Relaxed crystal structures

Li7I6Br (R3), relaxed in r2SCAN:
{"group": "R3", "cell": {"a": 11.839, "c": 10.97}, "sites": [["Li", "3a", 0, 0, 0.236], ["Li", "9b", 0.145, 0.4288, 0.2504], ["Li", "9b", 0.7098, 0.1539, 0.2593], ["Br", "3a", 0, 0, 0.0026], ["I", "9b", 0.1446, 0.428, -0.0016], ["I", "9b", 0.7167, 0.1437, 0.0062]]}

Li4TaH9 (R3), relaxed in r2SCAN:
{"group": "R3", "cell": {"a": 5.437, "c": 14.032}, "sites": [["Ta", "3a", 0, 0, 0], ["Li", "3a", 0, 0, 0.6802], ["Li", "9b", 0.298, 0.2994, 0.1793], ["H", "9b", 0.2477, 0.0137, 0.0927], ["H", "9b", 0.2618, 0.028, 0.9067], ["H", "9b", 0.3168, 0.3479, 0.0002]]}

Li4Al3Te6I (R3), relaxed in r2SCAN:
{"group": "R3", "cell": {"a": 11.68, "c": 10.809}, "sites": [["Li", "3a", 0, 0, 0.253], ["Al", "9b", 0.1427, 0.4375, 0.2386], ["Li", "9b", 0.7152, 0.1491, 0.2367], ["I", "3a", 0, 0, 0.0019], ["Te", "9b", 0.1269, 0.4209, -0.0051], ["Te", "9b", 0.7065, 0.1412, -0.0189]]}

Li6TaTe4I3 (R3), relaxed in r2SCAN:
{"group": "R3", "cell": {"a": 11.959, "c": 11.054}, "sites": [["Ta", "3a", 0, 0, 0.25], ["Li", "9b", 0.1535, 0.434, 0.2501], ["Li", "9b", 0.7125, 0.1355, 0.2591], ["Te", "3a", 0, 0, 0.0133], ["Te", "9b", 0.1495, 0.4435, -0.0054], ["I", "9b", 0.7191, 0.1492, 0.0093]]}

Li6TaTe4I3 (R3), relaxed in PBE0:
{"group": "R3", "cell": {"a": 11.932, "c": 11.03}, "sites": [["Ta", "3a", 0, 0, 0.25], ["Li", "9b", 0.155, 0.4349, 0.2501], ["Li", "9b", 0.7127, 0.1351, 0.2591], ["Te", "3a", 0, 0, 0.0134], ["Te", "9b", 0.149, 0.4437, -0.0055], ["I", "9b", 0.7199, 0.1494, 0.0095]]}

Li6TaSe4Br3 (R3), relaxed in r2SCAN:
{"group": "R3", "cell": {"a": 10.965, "c": 10.139}, "sites": [["Ta", "3a", 0, 0, 0.25], ["Li", "9b", 0.1523, 0.434, 0.2514], ["Li", "9b", 0.7116, 0.1353, 0.257], ["Se", "3a", 0, 0, 0.013], ["Se", "9b", 0.1502, 0.4429, -0.0047], ["Br", "9b", 0.7181, 0.1484, 0.0082]]}

Li6VSe4Br3 (R3), relaxed in r2SCAN:
{"group": "R3", "cell": {"a": 10.856, "c": 10.038}, "sites": [["V", "3a", 0, 0, 0.25], ["Li", "9b", 0.1547, 0.4334, 0.2491], ["Li", "9b", 0.7138, 0.1363, 0.261], ["Se", "3a", 0, 0, 0.0227], ["Se", "9b", 0.1559, 0.4527, -0.0086], ["Br", "9b", 0.7211, 0.1505, 0.0105]]}

Li6NbTe4I3 (R3), relaxed in r2SCAN:
{"group": "R3", "cell": {"a": 11.957, "c": 11.056}, "sites": [["Nb", "3a", 0, 0, 0.25], ["Li", "9b", 0.1541, 0.4344, 0.2501], ["Li", "9b", 0.7127, 0.1358, 0.2586], ["Te", "3a", 0, 0, 0.0129], ["Te", "9b", 0.1488, 0.443, -0.0052], ["I", "9b", 0.7196, 0.1491, 0.009]]}

Li6TaTe3SeI3 (R3), relaxed in r2SCAN:
{"group": "R3", "cell": {"a": 11.845, "c": 10.864}, "sites": [["Ta", "3a", 0, 0, 0.24], ["Li", "9b", 0.1563, 0.4358, 0.2475], ["Li", "9b", 0.7079, 0.148, 0.2678], ["Se", "3a", 0, 0, 0.0185], ["Te", "9b", 0.1494, 0.4421, -0.011], ["I", "9b", 0.7209, 0.1493, 0.0123]]}
